Relaxed structures from a DFT study of Y on Cu's site at the 1/2⟨110⟩ edge dislocation in Cu (Fm-3m)

They can include metastable forms and reference structures, such as a clean host or a free molecule. Learned potentials proposed many of the starting structures, and made any amorphous part.

The defect in the perfect supercell (Cu287Y), relaxed in PBEsol with the first 48 atoms held:
288
Lattice="20.1574 0 0 10.0787 18.5157 0 0 0 8.7284" pbc="T T T"
Cu 5.039 6.172 0
Cu 7.559 6.172 0
Cu 10.079 6.172 0
Cu 12.598 6.172 0
Cu 8.819 2.057 0.727
Cu 16.378 8.229 0.727
Cu 18.898 8.229 0.727
Cu 21.417 8.229 0.727
Cu 18.898 14.401 0.727
Cu 7.559 4.115 1.455
Cu 10.079 4.115 1.455
Cu 17.638 10.287 1.455
Cu 20.157 10.287 1.455
Cu 8.819 0 2.182
Cu 6.299 6.172 2.182
Cu 8.819 6.172 2.182
Cu 11.339 6.172 2.182
Cu 18.898 12.344 2.182
Cu 15.118 8.229 2.91
Cu 17.638 8.229 2.91
Cu 20.157 8.229 2.91
Cu 22.677 8.229 2.91
Cu 8.819 4.115 3.637
Cu 18.898 10.287 3.637
Cu 5.039 6.172 4.364
Cu 7.559 6.172 4.364
Cu 10.079 6.172 4.364
Cu 12.598 6.172 4.364
Cu 8.819 2.057 5.092
Cu 16.378 8.229 5.092
Cu 18.898 8.229 5.092
Cu 21.417 8.229 5.092
Cu 18.898 14.401 5.092
Cu 7.559 4.115 5.819
Cu 10.079 4.115 5.819
Cu 17.638 10.287 5.819
Cu 20.157 10.287 5.819
Cu 8.819 0 6.546
Cu 6.299 6.172 6.546
Cu 8.819 6.172 6.546
Cu 11.339 6.172 6.546
Cu 18.898 12.344 6.546
Cu 15.118 8.229 7.274
Cu 17.638 8.229 7.274
Cu 20.157 8.229 7.274
Cu 22.677 8.229 7.274
Cu 8.819 4.115 8.001
Cu 18.898 10.287 8.001
Cu 2.56 0.02 0.008
Cu 5.061 0.008 0.004
Cu 7.566 0.003 0.002
Cu 10.073 0.003 0.003
Cu 12.577 0.006 0.005
Cu 15.076 0.017 0.007
Cu 0.078 0.131 0.027
Cu 17.558 0.128 0.027
Cu 7.554 12.302 0.02
Cu 10.086 12.301 0.018
Cu 12.601 12.342 0.004
Cu 25.196 12.342 0.004
Cu 1.3 2.122 0.737
Cu 3.796 2.069 0.732
Cu 6.306 2.062 0.732
Cu 11.332 2.061 0.731
Cu 13.841 2.067 0.732
Cu 16.337 2.122 0.736
Cu 18.896 2.104 0.715
Cu 6.299 8.224 0.734
Cu 8.819 8.219 0.736
Cu 11.34 8.224 0.733
Cu 13.858 8.231 0.729
Cu 23.938 8.231 0.729
Cu 11.333 14.411 0.725
Cu 13.869 14.399 0.724
Cu 16.387 14.399 0.724
Cu 21.41 14.399 0.724
Cu 23.929 14.399 0.724
Cu 26.467 14.41 0.724
Cu 8.821 14.279 0.822
Cu 17.633 4.137 1.445
Cu 20.16 4.136 1.445
Cu 2.536 4.141 1.459
Cu 5.045 4.119 1.457
Cu 12.592 4.119 1.458
Cu 15.101 4.141 1.46
Cu 7.559 10.271 1.47
Cu 10.081 10.27 1.471
Cu 12.599 10.287 1.459
Cu 15.12 10.286 1.453
Cu 22.676 10.286 1.454
Cu 25.197 10.286 1.459
Cu 12.654 16.465 1.452
Cu 15.146 16.461 1.46
Cu 17.645 16.459 1.456
Cu 20.15 16.459 1.455
Cu 22.651 16.46 1.46
Cu 25.144 16.463 1.451
Cu 10.164 16.462 1.569
Cu 27.637 16.459 1.567
Cu 28.976 18.511 2.138
Cu 1.296 0.023 2.186
Cu 3.805 0.01 2.19
Cu 6.311 0.005 2.189
Cu 11.327 0.004 2.188
Cu 13.833 0.009 2.19
Cu 16.344 0.019 2.186
Cu 3.785 6.182 2.184
Cu 13.852 6.181 2.186
Cu 16.375 6.181 2.179
Cu 18.897 6.186 2.172
Cu 21.419 6.18 2.179
Cu 8.82 12.289 2.24
Cu 11.339 12.343 2.192
Cu 13.863 12.343 2.178
Cu 16.383 12.342 2.178
Cu 21.414 12.341 2.178
Cu 23.933 12.342 2.178
Cu 26.456 12.343 2.192
Cu 2.534 2.069 2.913
Cu 5.049 2.064 2.916
Cu 7.562 2.061 2.912
Cu 10.074 2.06 2.912
Cu 12.588 2.062 2.917
Cu 15.104 2.066 2.913
Cu 17.633 2.067 2.885
Cu 20.159 2.066 2.884
Cu 5.041 8.231 2.913
Cu 7.558 8.223 2.916
Cu 10.08 8.222 2.917
Cu 12.598 8.232 2.913
Cu 10.089 14.389 2.95
Cu 12.615 14.395 2.903
Cu 15.131 14.398 2.902
Cu 17.642 14.399 2.908
Cu 20.153 14.398 2.907
Cu 22.665 14.396 2.902
Cu 25.181 14.395 2.903
Cu 27.708 14.388 2.95
Cu 3.784 4.119 3.639
Cu 6.303 4.117 3.64
Cu 11.335 4.117 3.639
Cu 13.853 4.117 3.64
Cu 16.375 4.119 3.629
Cu 18.896 4.139 3.611
Cu 21.418 4.119 3.628
Cu 6.299 10.282 3.646
Cu 11.341 10.282 3.645
Cu 13.864 10.284 3.634
Cu 16.382 10.284 3.635
Cu 21.414 10.284 3.634
Cu 23.932 10.282 3.634
Cu 11.424 16.459 3.638
Cu 13.895 16.459 3.637
Cu 16.394 16.458 3.637
Cu 18.898 16.458 3.637
Cu 21.401 16.459 3.636
Cu 23.901 16.457 3.637
Cu 26.371 16.457 3.636
Cu 28.976 16.458 3.637
Cu 8.82 10.261 3.663
Cu 0.008 0.013 4.323
Cu 17.628 0.011 4.324
Cu 2.536 0.006 4.371
Cu 5.052 0.005 4.372
Cu 7.564 0.003 4.367
Cu 10.074 0.002 4.366
Cu 12.585 0.004 4.372
Cu 15.101 0.006 4.371
Cu 15.119 6.17 4.361
Cu 17.637 6.179 4.357
Cu 20.158 6.178 4.358
Cu 22.675 6.17 4.361
Cu 7.557 12.335 4.39
Cu 10.084 12.334 4.389
Cu 12.613 12.335 4.361
Cu 15.129 12.339 4.357
Cu 17.642 12.341 4.362
Cu 20.155 12.341 4.361
Cu 22.668 12.337 4.358
Cu 25.183 12.332 4.36
Cu 18.897 2.112 5.034
Cu 1.26 2.058 5.082
Cu 3.783 2.059 5.095
Cu 6.303 2.06 5.096
Cu 11.334 2.06 5.096
Cu 13.854 2.058 5.096
Cu 16.377 2.058 5.082
Cu 6.297 8.221 5.095
Cu 8.819 8.215 5.101
Cu 11.341 8.221 5.095
Cu 13.865 8.22 5.088
Cu 23.931 8.219 5.09
Cu 8.82 14.406 5.135
Cu 11.373 14.382 5.088
Cu 13.884 14.393 5.084
Cu 16.389 14.397 5.086
Cu 21.406 14.396 5.085
Cu 23.912 14.391 5.084
Cu 26.421 14.378 5.087
Cu 10.158 16.458 5.707
Cu 27.631 16.454 5.706
Cu 2.519 4.115 5.814
Cu 5.04 4.115 5.82
Cu 12.597 4.114 5.821
Cu 15.118 4.114 5.815
Cu 17.636 4.131 5.803
Cu 20.158 4.13 5.804
Cu 7.556 10.264 5.829
Cu 10.083 10.264 5.829
Cu 12.616 10.26 5.814
Cu 15.124 10.282 5.816
Cu 22.671 10.282 5.817
Cu 25.18 10.26 5.814
Cu 12.651 16.454 5.822
Cu 15.145 16.457 5.814
Cu 17.646 16.458 5.818
Cu 20.15 16.458 5.818
Cu 22.65 16.456 5.814
Cu 25.141 16.452 5.822
Cu 6.307 0.002 6.549
Cu 11.329 0.003 6.55
Cu 13.848 0.002 6.549
Cu 18.896 0.121 6.452
Cu 3.778 6.17 6.545
Cu 13.858 6.17 6.545
Cu 16.377 6.178 6.541
Cu 18.897 6.182 6.538
Cu 21.418 6.177 6.54
Cu 11.38 12.279 6.538
Cu 13.876 12.334 6.542
Cu 16.385 12.34 6.542
Cu 21.411 12.34 6.542
Cu 23.921 12.332 6.542
Cu 26.417 12.278 6.537
Cu 26.463 18.506 6.549
Cu 3.787 0.002 6.55
Cu 8.82 12.297 6.559
Cu 11.328 18.507 6.55
Cu 10.159 14.273 7.246
Cu 27.639 14.269 7.246
Cu 2.521 2.059 7.27
Cu 5.042 2.059 7.276
Cu 7.56 2.059 7.275
Cu 10.076 2.06 7.275
Cu 12.594 2.059 7.275
Cu 15.115 2.059 7.27
Cu 17.63 2.1 7.256
Cu 20.163 2.099 7.254
Cu 5.037 8.222 7.276
Cu 7.557 8.218 7.28
Cu 10.08 8.218 7.28
Cu 12.602 8.222 7.277
Cu 12.64 14.384 7.266
Cu 15.14 14.395 7.269
Cu 17.644 14.398 7.271
Cu 20.151 14.398 7.271
Cu 22.656 14.394 7.269
Cu 25.157 14.381 7.266
Cu 3.781 4.118 8
Cu 6.3 4.115 8.001
Cu 11.337 4.116 8.002
Cu 13.855 4.117 8.001
Cu 16.372 4.134 7.993
Cu 18.897 4.142 7.988
Cu 21.421 4.133 7.992
Cu 6.295 10.268 8.01
Cu 8.82 10.259 8.014
Cu 11.345 10.267 8.009
Cu 13.862 10.284 8.002
Cu 16.38 10.286 8.001
Cu 21.417 10.286 8.001
Cu 23.935 10.283 8.002
Cu 11.491 16.461 8.003
Cu 13.942 16.459 8.002
Cu 16.409 16.459 8
Cu 18.898 16.459 8.001
Cu 21.387 16.458 8.002
Cu 23.853 16.458 8
Cu 26.305 16.456 7.999
Y 28.977 16.458 8.001
Cu 15.115 6.179 8.726
Cu 17.636 6.183 8.722
Cu 20.159 6.183 8.723
Cu 22.679 6.179 8.726
Cu 15.123 12.342 8.727
Cu 17.641 12.342 8.727
Cu 20.157 12.342 8.727
Cu 22.675 12.342 8.726
